Relaxed point defects in Zn2V2O7 (C2/m)

Each is one defect in a periodic cell, named by the atoms that it adds and removes. Nearby atoms may have rearranged, and its site needn't be the most stable one. Unless it was free, the lattice is the bulk crystal's, which may come from another functional.

Y in place of one V atom (O42V11YZn12, charge +1, atomic moments summing to 0.8 μB), loosely relaxed in r2SCAN:
66
Lattice="-1.3052 8.4351 4.8059 -1.3052 -8.4351 4.8059 8.5617 -4.2176 4.7691" pbc="T T T"
Y 1.163 -0.369 1.774
V 1.014 -3.911 2.729
O 0.518 -2.372 3.429
O 0.642 2.531 3.619
O 1.249 -5.21 3.717
O 2.115 0.005 3.685
O 4.231 -1.422 4.12
Zn 5.456 -2.748 4.716
Zn -1.211 -2.609 4.665
O -0.057 6.404 4.777
Zn 1.761 -6.807 4.867
Zn 5.136 -5.756 4.883
Zn 1.788 -1.547 4.921
Zn 1.795 1.521 4.917
O -0.096 -7.127 5.353
O 2.712 -2.961 5.796
O 6.638 -1.444 5.764
O 2.705 2.94 5.834
O -0.147 1.3 5.861
O 2.923 -5.756 6.041
O -0.048 -1.568 5.973
O -1.088 4.134 6.037
O -0.913 -4.351 6.141
O 5.141 -4.168 6.071
O 2.087 -8.639 6.271
O 2.12 0.016 6.282
V 6.483 0.011 6.609
V 2.904 4.372 6.682
V 6.107 -8.578 6.841
V 2.838 -4.267 6.842
V -0.251 -0.096 6.849
O 7.672 -4.065 6.945
O 1.288 5.076 6.97
O 4.826 0.253 7.091
O 4.484 -8.616 7.249
O -1.935 -0.166 7.332
V 6.138 -4.107 7.566
O 1.232 -4.162 7.721
V 3.15 0.135 7.651
V -0.491 -4.376 7.765
V 2.699 -8.483 7.991
O 7.374 0.096 8.16
O 3.603 4.162 8.233
O 7.11 -8.518 8.291
O 3.827 -4.179 8.283
O 5.899 -11.275 8.419
O 0.535 0.011 8.383
O 6.117 -5.544 8.527
O 5.998 -2.67 8.526
O 3.066 -1.305 8.56
O 2.781 1.45 8.632
O 5.869 2.813 8.716
O 3.002 -7.033 8.802
O -0.339 -2.611 8.982
Zn 4.3 -5.801 9.446
Zn 7.201 -10.116 9.526
Zn 4.098 -2.726 9.624
Zn 1.376 -1.35 9.613
Zn 6.603 1.235 9.555
Zn 7.151 -1.722 9.728
O 5.518 -7.072 10.473
O 2.261 -2.773 10.57
O 5.204 -1.529 10.722
O 4.983 1.29 10.66
O 4.164 -4.488 10.925
V 4.908 -4.33 12.462

Y in place of one V atom (O42V11YZn12, charge -2), loosely relaxed in r2SCAN:
66
Lattice="-1.3052 8.4351 4.8059 -1.3052 -8.4351 4.8059 8.5617 -4.2176 4.7691" pbc="T T T"
Y 1.061 -0.158 1.94
V 0.922 -3.942 2.793
O 0.45 -2.416 3.538
O 0.605 2.537 3.711
O 1.058 -5.26 3.789
O 2.171 -0.077 3.801
O 4.419 -1.447 3.887
Zn 5.609 -2.686 4.714
Zn -1.206 2.612 4.72
Zn -1.288 -5.766 4.751
Zn 1.883 1.554 4.918
Zn 1.796 -6.806 4.951
Zn 1.665 -1.564 4.952
O -0.045 6.7 5.404
O -0.027 -6.847 5.598
O 3.364 -5.759 5.563
O 2.734 -2.935 5.733
O 6.775 -1.471 5.788
O -0.118 -1.455 5.937
O 2.736 2.98 5.894
O -0.202 1.405 5.956
O 5.182 -4.064 6.076
O -1.074 4.071 6.082
O -1.021 -4.152 6.157
O 2.115 -8.482 6.328
O 1.919 0.054 6.332
V 3.11 -4.351 6.554
V 6.418 -0.022 6.625
O 4.675 -0.159 6.678
V 2.908 4.414 6.739
V 6.106 -8.323 6.813
V -0.239 -0.012 6.881
O 1.52 -4.944 7.098
O 7.561 -3.979 7.129
O 4.511 -8.093 7.332
O -1.972 -0.126 7.263
O 1.319 4.87 7.284
V -0.107 -4.547 7.563
V 3.143 -0.072 7.556
V 6.016 -4.081 7.703
V 2.751 -8.413 7.961
O 3.812 -4.191 8.166
O 3.831 4.214 8.2
O 7.095 -8.449 8.27
O 6.94 0.014 8.265
O 2.914 -1.468 8.44
O 6.057 -11.278 8.477
O 0.057 -3.179 8.468
O 0.447 0.038 8.478
O 3.183 1.285 8.506
O 5.922 2.75 8.521
O 6.021 -5.574 8.576
O 5.904 -2.712 8.754
O 2.814 -6.95 8.881
Zn 4.188 -5.785 9.481
Zn 7.254 -6.821 9.565
Zn 3.913 -2.646 9.632
Zn 7.033 1.482 9.613
Zn 4 2.67 9.596
Zn 0.529 -1.645 9.667
O 5.362 -6.999 10.586
O 2.012 -2.678 10.555
O 4.885 -1.301 10.721
O 5.238 1.504 10.673
O 4.122 -4.318 10.82
V 4.889 -4.299 12.393

Ge in place of one V atom (GeO42V11Zn12, charge -1), loosely relaxed in r2SCAN:
66
Lattice="-1.3052 8.4351 4.8059 -1.3052 -8.4351 4.8059 8.5617 -4.2176 4.7691" pbc="T T T"
Ge 1.149 -0.052 1.843
V 0.882 -4.141 2.845
O 1.899 -0.062 3.464
O 0.557 -2.717 3.741
O 0.989 -5.513 3.786
O 0.674 2.704 3.839
O 4.171 -1.42 3.921
Zn 5.453 -2.657 4.721
Zn 2.055 1.556 4.718
Zn -1.196 2.674 4.732
Zn 1.771 -1.554 4.821
Zn 1.879 -6.862 4.929
O -0.019 -6.991 5.727
O 3.326 -5.742 5.746
O -0.07 6.918 5.669
O 2.874 -2.892 5.764
O -0.147 -1.406 5.84
O 3.001 2.899 5.828
O 6.615 -1.458 5.856
O -0.275 1.431 5.98
O 5.326 -4.113 6.124
O 1.974 0.06 6.109
O -1.314 4.127 6.143
O 2.108 -8.48 6.22
O -1.072 -4.214 6.172
V 3.114 -4.294 6.662
V 6.322 0.019 6.693
V 2.9 4.322 6.712
V -0.211 -0.008 6.825
O 4.597 -0.005 6.881
O 7.937 -4.235 7.051
O 1.205 4.565 7.059
O 1.451 -4.669 7.19
O 4.577 -8.361 7.283
O -1.887 -0.146 7.452
V 6.325 -4.175 7.613
V 2.96 -0.005 7.585
V -0.188 -4.369 7.651
V 2.897 -8.443 7.795
O 7.068 -8.573 8.313
O 3.81 -4.18 8.272
O 6.984 0.114 8.289
O 3.653 4.229 8.263
O 0.632 0.018 8.379
O 5.988 -11.279 8.549
O 6.084 -5.605 8.535
O -0.207 -2.94 8.503
O 2.893 -1.436 8.451
O 2.955 1.369 8.534
O 6.164 -2.801 8.59
O 5.881 2.785 8.597
O 2.769 -7.001 8.73
Zn 4.146 -5.776 9.491
Zn 7.245 -6.888 9.576
Zn 3.856 -2.684 9.629
Zn 3.952 2.667 9.607
Zn 7.175 -10.078 9.693
Zn 0.552 -1.589 9.694
Zn 7.032 1.603 9.723
O 5.291 -7.025 10.538
O 1.986 -2.711 10.59
O 4.983 -1.429 10.622
O 5.141 1.438 10.687
O 4.217 -4.301 10.902
V 4.952 -0.035 11.564
V 4.966 -4.282 12.464

Ge in place of one V atom (GeO42V11Zn12, charge +1), loosely relaxed in r2SCAN:
66
Lattice="-1.3052 8.4351 4.8059 -1.3052 -8.4351 4.8059 8.5617 -4.2176 4.7691" pbc="T T T"
O 0.293 1.222 1.485
Ge 1.349 -0.222 1.883
O -0.575 0.126 2.131
V 0.842 -4.401 2.969
O 1.92 -0.164 3.55
O 0.67 -2.93 3.781
O 4.273 -1.344 3.816
O 0.806 2.799 3.865
O 0.575 -5.802 4.013
Zn 5.467 -2.577 4.702
Zn -1.041 2.724 4.741
Zn 1.757 -1.65 4.887
Zn 1.936 1.516 4.872
O -0.047 6.828 5.649
O 3.351 -5.625 5.67
O 3.035 -2.831 5.776
O -0.106 -1.411 5.788
O 6.562 -1.304 5.84
O 3.159 2.851 5.781
O -0.017 1.42 5.919
O 5.397 -4.065 6.03
O 1.78 -8.189 6.146
O -0.916 -4.277 6.086
O 2.153 -0.054 6.144
O -1.171 4.089 6.202
V 6.114 -8.387 6.692
V 3.229 -4.248 6.658
V 6.351 0.138 6.705
V -0.278 -0.024 6.769
V 2.858 4.217 6.772
O 4.37 -8.252 6.923
O 4.657 0.125 7.104
O -1.961 0.014 7.245
O 1.629 -4.532 7.333
O 1.24 3.941 7.416
V -0.097 -4.321 7.615
V 6.195 -4.07 7.624
V 2.81 -8.376 7.726
V 3 -0.056 7.65
O 4.181 -4.26 8.225
O 3.802 4.249 8.22
O 6.869 -8.428 8.252
O 6.532 -5.523 8.348
O -0.263 -2.847 8.337
O 0.568 -0.075 8.301
O 7.12 0.142 8.256
O 5.965 2.816 8.49
O 6.006 -11.213 8.571
O 6.256 -2.683 8.609
O 2.889 -1.491 8.555
O 2.775 1.379 8.556
O 2.787 -7.02 8.71
Zn 0.892 1.6 9.421
Zn 4.122 -2.645 9.514
Zn 3.993 2.68 9.532
Zn 7.191 -9.987 9.569
Zn 7.214 -6.894 9.611
Zn 0.544 -1.605 9.593
Zn 3.826 -5.736 9.739
Zn 7.038 1.57 9.695
O 5.299 -6.9 10.502
O 5.185 1.441 10.543
O 1.6 -2.754 10.742
O 5.037 -1.379 10.659
O 4.12 -4.125 10.861
V 4.895 -4.186 12.425

Ge in place of one V atom (GeO42V11Zn12, charge +3), loosely relaxed in r2SCAN:
66
Lattice="-1.3052 8.4351 4.8059 -1.3052 -8.4351 4.8059 8.5617 -4.2176 4.7691" pbc="T T T"
O 0.269 1.269 1.576
Ge 1.348 -0.254 1.895
V 0.779 -4.38 2.959
O 1.887 -0.163 3.563
O 0.644 -2.908 3.771
O 4.263 -1.366 3.777
O 0.854 2.755 3.801
O 0.59 -5.779 4.009
Zn 5.445 -2.584 4.721
Zn -0.983 2.721 4.731
Zn 1.765 -1.649 4.893
Zn 1.939 1.512 4.877
O -0.043 6.836 5.611
O 3.356 -5.638 5.703
O 3.052 -2.845 5.729
O -0.06 -1.402 5.819
O 6.57 -1.287 5.791
O 3.132 2.833 5.832
O 0.048 1.454 5.921
O -0.912 -4.254 6.043
O 5.418 -4.078 6.041
O 2.211 -0.036 6.131
O 1.785 -8.211 6.161
O -1.23 4.078 6.157
V 3.21 -4.238 6.652
V 6.403 0.13 6.698
O 7.987 -4.064 6.777
V -0.26 -0.001 6.768
V 2.829 4.22 6.783
O 4.404 -8.255 6.958
O -1.947 0.023 7.222
O 4.728 0.13 7.171
O 1.608 -4.495 7.294
O 1.181 4.04 7.343
V -0.117 -4.294 7.587
V 3.045 -0.026 7.646
V 2.828 -8.373 7.73
V 5.99 -4.072 7.732
O 6.939 -8.478 8.215
O 7.252 0.141 8.226
O 3.747 4.227 8.239
O 4.143 -4.185 8.27
O -0.225 -2.833 8.344
O 0.541 -0.027 8.312
O 6.567 -5.496 8.364
O 6.419 -2.678 8.537
O 2.8 -1.459 8.516
O 5.971 2.789 8.516
O 6.009 -11.246 8.589
O 2.779 1.396 8.558
O 2.782 -7.021 8.731
Zn 0.906 1.611 9.432
Zn 7.17 -9.991 9.554
Zn 7.247 -6.862 9.584
Zn 0.575 -1.581 9.597
Zn 4.016 2.673 9.551
Zn 3.672 -2.658 9.747
Zn 7.044 1.544 9.687
Zn 3.814 -5.804 9.808
O 5.34 -6.908 10.5
O 5.181 1.394 10.521
O 4.952 -1.446 10.608
O 1.742 -2.772 10.666
O 4.115 -4.211 10.908
V 4.822 -0.013 11.469
V 4.934 -4.216 12.441

Ge in place of one V atom (GeO42V11Zn12, atomic moments summing to 0.9 μB), loosely relaxed in r2SCAN:
66
Lattice="-1.3052 8.4351 4.8059 -1.3052 -8.4351 4.8059 8.5617 -4.2176 4.7691" pbc="T T T"
Ge 1.263 -0.028 1.9
O -0.471 0.068 2.472
V 1.08 -4.161 2.858
O 2.042 -0.028 3.537
O 0.786 -5.579 3.773
O 0.628 -2.775 3.765
O 0.612 2.68 3.77
O 4.304 -1.424 3.873
Zn -1.191 -5.804 4.737
Zn 1.922 -6.856 4.823
Zn 5.479 -2.68 4.766
Zn -1.268 2.653 4.805
Zn 5.12 -5.794 4.851
Zn 1.761 -1.586 4.898
Zn 1.755 1.5 4.883
O 2.914 2.831 5.734
O 0.031 -6.943 5.777
O 3.263 -5.675 5.797
O 2.991 -2.857 5.78
O -0.157 -1.421 5.831
O -0.064 6.899 5.797
O 6.483 -1.366 5.879
O -0.092 1.416 5.899
O -1.106 -4.271 6.056
O 5.537 -4.162 6.087
O -1.036 4.177 6.142
O 1.984 -8.419 6.169
O 2.097 -0.048 6.189
V 3.115 4.228 6.641
V 2.952 -4.259 6.72
V 6.361 0.096 6.707
V -0.391 -0.019 6.782
O 4.446 -8.446 6.936
O 4.67 0.27 7.123
O 1.31 -4.516 7.223
O 1.473 4.365 7.399
V 6.423 -4.162 7.593
V -0.383 -4.34 7.657
V 3.015 0.045 7.655
V 2.848 -8.442 7.803
O 6.88 -8.479 8.246
O 3.795 -4.184 8.233
O 3.966 4.145 8.233
O 7.135 0.068 8.269
O 0.327 -0.065 8.352
O 6.113 -5.605 8.476
O -0.403 -2.904 8.501
O 6.147 2.77 8.502
O 6.094 -2.797 8.587
O 2.939 -1.368 8.562
O 2.63 1.422 8.58
O 6.088 -11.265 8.656
O 3.026 -7.052 8.722
Zn 7.263 -6.888 9.516
Zn 4.261 -5.729 9.474
Zn 4.105 -2.648 9.494
Zn 0.471 -1.611 9.689
Zn 7.111 1.574 9.73
O 5.155 1.403 10.533
O 5.381 -6.938 10.568
O 1.802 -2.768 10.552
O 5.196 -1.442 10.618
O 3.943 -4.253 10.859
V 4.841 -0.018 11.48
O 6.445 -4.15 11.817
V 4.797 -4.236 12.454

Ge in place of one V atom (GeO42V11Zn12, charge +2, atomic moments summing to 0.9 μB), loosely relaxed in r2SCAN:
66
Lattice="-1.3052 8.4351 4.8059 -1.3052 -8.4351 4.8059 8.5617 -4.2176 4.7691" pbc="T T T"
O 0.283 1.135 1.525
Ge 1.464 -0.319 1.894
O -0.541 0.165 2.037
V 0.785 -4.375 2.945
O 1.895 -0.196 3.574
O 0.649 -2.891 3.738
O 4.318 -1.333 3.794
O 0.841 2.719 3.771
O 0.586 -5.772 4.002
Zn 5.463 -2.59 4.747
Zn -0.992 2.704 4.722
Zn 1.757 -1.666 4.908
Zn 1.966 1.516 4.871
O -0.024 6.818 5.592
O 3.348 -5.641 5.693
O 3.048 -2.862 5.719
O -0.064 -1.421 5.824
O 6.584 -1.297 5.798
O 0.033 1.432 5.908
O 3.137 2.848 5.859
O -0.916 -4.263 6.035
O 5.413 -4.081 6.076
O 2.21 -0.045 6.139
O 1.824 -8.201 6.164
O -1.226 4.066 6.161
V 3.179 -4.252 6.646
V 6.392 0.124 6.698
V -0.254 -0.006 6.759
V 2.839 4.235 6.803
O 4.414 -8.161 6.955
O -1.945 0.025 7.207
O 4.72 0.105 7.18
O 1.596 -4.518 7.299
O 1.194 4.031 7.353
V -0.148 -4.327 7.589
V 3.033 -0.042 7.646
V 2.871 -8.348 7.741
V 5.878 -4.075 7.787
O 6.937 -8.417 8.199
O 7.257 0.13 8.204
O 4.088 -4.216 8.294
O 0.546 -0.037 8.307
O 3.745 4.25 8.262
O 6.545 -5.468 8.392
O -0.242 -2.874 8.36
O 6.36 -2.664 8.538
O 2.793 -1.487 8.512
O 5.989 2.801 8.49
O 6.026 -11.25 8.611
O 2.782 1.386 8.553
O 2.742 -7.009 8.754
Zn 0.898 1.62 9.393
Zn 7.156 -9.933 9.507
Zn 0.616 -1.61 9.533
Zn 4.001 2.674 9.538
Zn 7.243 -6.852 9.588
Zn 7.073 1.534 9.647
Zn 3.789 -5.801 9.847
Zn 3.678 -2.618 9.785
O 5.308 -6.912 10.5
O 5.205 1.436 10.501
O 4.942 -1.396 10.619
O 1.731 -2.744 10.698
O 4.103 -4.176 10.913
V 4.846 0.05 11.454
V 4.94 -4.205 12.438

Ti in place of one V atom (O42TiV11Zn12, charge -1), loosely relaxed in r2SCAN:
66
Lattice="-1.3052 8.4351 4.8059 -1.3052 -8.4351 4.8059 8.5617 -4.2176 4.7691" pbc="T T T"
Ti 1.207 -0.007 1.848
O -0.603 0.042 2.395
V 1.015 -4.066 2.83
O 2.02 -0.018 3.58
O 1.032 -5.462 3.748
O 0.539 -2.67 3.729
O 0.592 2.671 3.743
O 4.268 -1.399 3.948
Zn 5.496 -2.664 4.727
Zn -1.292 -2.656 4.768
Zn -1.276 2.666 4.777
Zn 1.896 -6.844 4.883
Zn 1.755 -1.556 4.871
Zn 1.772 1.536 4.871
O -0.055 -6.947 5.647
O 3.342 -5.735 5.733
O -0.102 6.928 5.657
O 2.887 -2.892 5.754
O 6.67 -1.457 5.841
O 2.826 2.902 5.799
O -0.134 -1.441 5.894
O -0.161 1.414 5.898
O 5.385 -4.116 6.1
O -1.104 4.152 6.123
O 2.029 -8.443 6.234
O -1.097 -4.184 6.159
O 1.976 0.002 6.21
V 6.151 -8.463 6.74
V 3.072 -4.301 6.658
V 6.417 0.03 6.67
V 3.004 4.319 6.681
V -0.275 -0.014 6.821
O 4.675 0.004 6.856
O 4.478 -8.391 7.122
O 1.423 -4.689 7.162
O 1.369 4.703 7.217
V -0.219 -4.381 7.641
V 6.317 -4.151 7.613
V 3.072 -0.001 7.573
V 2.805 -8.419 7.853
O 3.808 -4.157 8.234
O 3.793 4.185 8.235
O 6.98 -8.526 8.272
O 6.995 0.098 8.295
O 0.431 0.002 8.408
O 5.996 -11.256 8.51
O 6.083 -5.596 8.521
O -0.217 -2.984 8.546
O 2.897 -1.394 8.483
O 2.919 1.376 8.513
O 6.094 -2.784 8.596
O 5.968 2.788 8.583
O 2.912 -6.985 8.743
Zn 4.228 -5.753 9.465
Zn 7.195 -10.021 9.602
Zn 3.903 -2.652 9.604
Zn 3.946 2.644 9.616
Zn 0.558 -1.59 9.694
Zn 7.064 1.568 9.71
O 5.347 -6.98 10.565
O 1.994 -2.695 10.552
O 5.086 -1.426 10.609
O 5.171 1.416 10.648
O 4.033 -4.327 10.876
O 6.551 -4.269 11.981
V 4.872 -4.273 12.425

Ti in place of one V atom (O42TiV11Zn12, charge +1), loosely relaxed in r2SCAN:
66
Lattice="-1.3052 8.4351 4.8059 -1.3052 -8.4351 4.8059 8.5617 -4.2176 4.7691" pbc="T T T"
O 0.315 1.334 1.441
Ti 1.296 -0.247 1.974
V 0.819 -4.416 2.984
O 4.282 -1.34 3.671
O 1.8 -0.217 3.686
O 0.691 -2.965 3.838
O 0.836 2.816 3.871
O 0.577 -5.808 4.025
Zn 5.381 -2.589 4.674
Zn -1.02 2.698 4.751
Zn 1.959 1.477 4.879
Zn 1.777 -1.695 4.975
O 3.303 -5.608 5.697
O 3.172 -2.798 5.746
O -0.096 -1.444 5.848
O 6.492 -1.31 5.798
O 3.155 2.803 5.813
O -0.079 6.714 5.787
O 0.021 1.408 5.917
O 5.424 -4.106 6.008
O -0.996 -4.269 6.117
O 1.807 -8.179 6.194
O -1.264 4.047 6.228
O 2.113 -0.074 6.256
V 3.233 -4.226 6.662
V 6.387 0.14 6.662
O 7.99 -3.915 6.794
V -0.256 -0.028 6.79
V 2.837 4.195 6.756
O 4.49 -8.119 6.964
O 4.686 0.218 7.053
O 1.611 -4.373 7.314
O 1.199 3.927 7.357
V -0.13 -4.291 7.622
V 6.22 -4.053 7.595
V 2.914 -8.326 7.652
V 3.075 -0.048 7.677
O 4.215 -4.31 8.201
O 7.1 0.092 8.243
O 3.748 4.227 8.223
O 6.925 -8.422 8.272
O 6.646 -5.487 8.296
O -0.383 -2.835 8.365
O 0.463 -0.097 8.383
O 2.98 -1.5 8.54
O 6.01 2.828 8.459
O 5.963 -11.224 8.55
O 6.232 -2.68 8.618
O 2.767 1.348 8.627
O 2.715 -7.016 8.699
Zn 0.885 1.584 9.434
Zn 4.176 -2.684 9.498
Zn 4.013 2.672 9.523
Zn 7.143 -9.988 9.551
Zn 7.235 -6.871 9.603
Zn 0.475 -1.635 9.63
Zn 7.078 1.539 9.63
Zn 3.8 -5.77 9.73
O 5.321 -6.892 10.454
O 5.232 1.43 10.479
O 1.581 -2.795 10.689
O 4.992 -1.415 10.709
O 4.079 -4.147 10.846
V 4.925 0.055 11.483
O 6.593 -4.152 11.932
V 4.904 -4.173 12.39

Ti in place of one V atom (O42TiV11Zn12, charge +3), loosely relaxed in r2SCAN:
66
Lattice="-1.3052 8.4351 4.8059 -1.3052 -8.4351 4.8059 8.5617 -4.2176 4.7691" pbc="T T T"
Ti 1.356 0.026 1.554
V 0.77 -4.249 2.916
O 0.16 -0.028 3.121
O 1.443 -0.003 3.619
O 1.158 -5.576 3.827
O 0.845 -2.788 3.829
O 3.926 -1.313 3.811
O 0.789 2.697 3.771
Zn -1.058 2.629 4.745
Zn -1.057 -2.589 4.751
Zn 5.201 -2.639 4.772
Zn 2.008 -1.647 4.956
Zn 1.914 1.609 4.95
O -0.467 -6.987 5.531
O -0.164 6.942 5.469
O 6.396 -1.28 5.648
O 3.476 -5.71 5.834
O 3.235 -2.934 5.806
O 3.06 2.907 5.82
O 0.077 -1.385 5.897
O 0.056 1.428 5.931
O 2.45 0.002 6.045
O 5.758 -4.155 6.114
O -1.28 -4.074 6.062
O -1.399 4.041 6.108
O 2.047 -8.301 6.203
V 2.963 -4.352 6.698
V 6.449 0.102 6.653
V -0.317 0.006 6.795
V 2.745 4.348 6.751
O 1.042 4.404 6.834
O 1.296 -4.571 6.963
O 4.73 -8.34 7.38
O 4.874 -0.075 7.444
V -0.413 -4.29 7.599
V 3.151 -0.073 7.643
V 3.041 -8.381 7.706
V 5.778 -4.217 7.83
O 7.314 -8.553 8.217
O 7.398 0.101 8.206
O 3.927 -4.279 8.271
O 0.468 -0.004 8.33
O 3.38 4.246 8.34
O 5.749 -11.235 8.448
O 6.442 -5.629 8.435
O -0.116 -2.911 8.425
O 2.713 -1.508 8.448
O 6.37 -2.822 8.537
O 5.848 2.838 8.515
O 2.581 -7.019 8.624
O 2.843 1.333 8.557
Zn 6.894 -9.974 9.535
Zn 1.038 1.564 9.463
Zn 0.634 -1.56 9.572
Zn 7.031 1.537 9.575
Zn 4.024 2.701 9.555
Zn 3.607 -2.64 9.742
Zn 3.592 -5.824 9.806
O 5.148 1.334 10.481
O 5.007 -6.904 10.58
O 4.909 -1.478 10.566
O 1.828 -2.609 10.729
O 3.96 -4.216 10.912
V 5.106 -0.073 11.44
O 6.533 -4.191 11.916
V 4.854 -4.2 12.402

Ti in place of one V atom (O42TiV11Zn12, charge +2, atomic moments summing to 0.9 μB), loosely relaxed in r2SCAN:
66
Lattice="-1.3052 8.4351 4.8059 -1.3052 -8.4351 4.8059 8.5617 -4.2176 4.7691" pbc="T T T"
O 0.42 1.36 1.349
O -0.451 0.449 1.827
Ti 1.405 -0.283 1.979
V 0.74 -4.41 2.964
O 4.393 -1.317 3.597
O 1.757 -0.272 3.702
O 0.684 -2.966 3.837
O 0.885 2.752 3.763
O 0.588 -5.807 4
Zn 5.346 -2.618 4.731
Zn -1 2.631 4.727
Zn -1.299 -2.616 4.815
Zn 1.981 1.472 4.869
Zn 1.785 -1.724 5.007
O 3.229 -5.567 5.727
O 3.248 -2.788 5.693
O 6.492 -1.307 5.728
O -0.029 6.673 5.838
O -0.04 -1.47 5.898
O 0.083 1.409 5.883
O 3.135 2.773 5.927
O -1.039 -4.243 6.053
O 5.495 -4.147 6.076
O 1.886 -8.206 6.214
O -1.312 3.993 6.17
O 2.158 -0.046 6.266
V 6.407 0.106 6.647
V 3.114 -4.186 6.662
V -0.187 -0.017 6.781
V 2.792 4.183 6.806
O 4.581 -7.914 7.033
O -1.901 0.108 7.122
O 4.74 0.181 7.146
O 1.489 -4.219 7.232
O 1.136 3.987 7.292
V -0.271 -4.255 7.609
V 3.01 -8.272 7.659
V 3.091 -0.049 7.701
V 5.826 -4.121 7.796
O 7.024 -8.413 8.196
O 7.258 0.03 8.175
O 6.652 -5.45 8.346
O 4.049 -4.314 8.276
O 3.673 4.207 8.278
O -0.457 -2.816 8.423
O 0.488 -0.076 8.394
O 6.31 -2.694 8.523
O 2.879 -1.537 8.472
O 6.104 2.808 8.454
O 5.982 -11.27 8.56
O 2.807 1.324 8.7
O 2.642 -7.023 8.756
Zn 0.903 1.596 9.419
Zn 7.089 -9.93 9.458
Zn 4.064 2.678 9.539
Zn 0.524 -1.647 9.616
Zn 7.184 1.484 9.58
Zn 3.753 -5.852 9.845
Zn 3.619 -2.655 9.836
O 5.304 1.434 10.416
O 5.312 -6.919 10.453
O 1.704 -2.824 10.635
O 4.842 -1.386 10.642
O 4.103 -4.222 10.899
V 4.97 0.082 11.419
V 4.999 -4.199 12.393
